Relaxed crystal structures

BeNb2SiO8 (I-4m2), relaxed in HSE06:
{"group": "I-4m2", "cell": {"a": 6.322, "c": 5.848}, "sites": [["Nb", "2a", 0, 0, 0], ["Nb", "2c", 0, 0.5, 0.25], ["Si", "2b", 0, 0, 0.5], ["Be", "2d", 0, 0.5, 0.75], ["O", "8i", 0.1858, 0, 0.6856], ["O", "8i", 0.3136, 0, 0.0574]]}

TaNb3B4O16 (P-4m2), relaxed in HSE06:
{"group": "P-4m2", "cell": {"a": 6.22, "c": 5.448}, "sites": [["Ta", "1a", 0, 0, 0], ["Nb", "1c", 0.5, 0.5, 0.5], ["Nb", "2g", 0, 0.5, 0.2506], ["B", "1d", 0, 0, 0.5], ["B", "1b", 0.5, 0.5, 0], ["B", "2g", 0, 0.5, 0.7503], ["O", "4j", 0.178, 0, 0.676], ["O", "4j", 0.3222, 0, 0.0739], ["O", "4k", 0.3222, 0.5, 0.1762], ["O", "4k", 0.1778, 0.5, 0.5741]]}
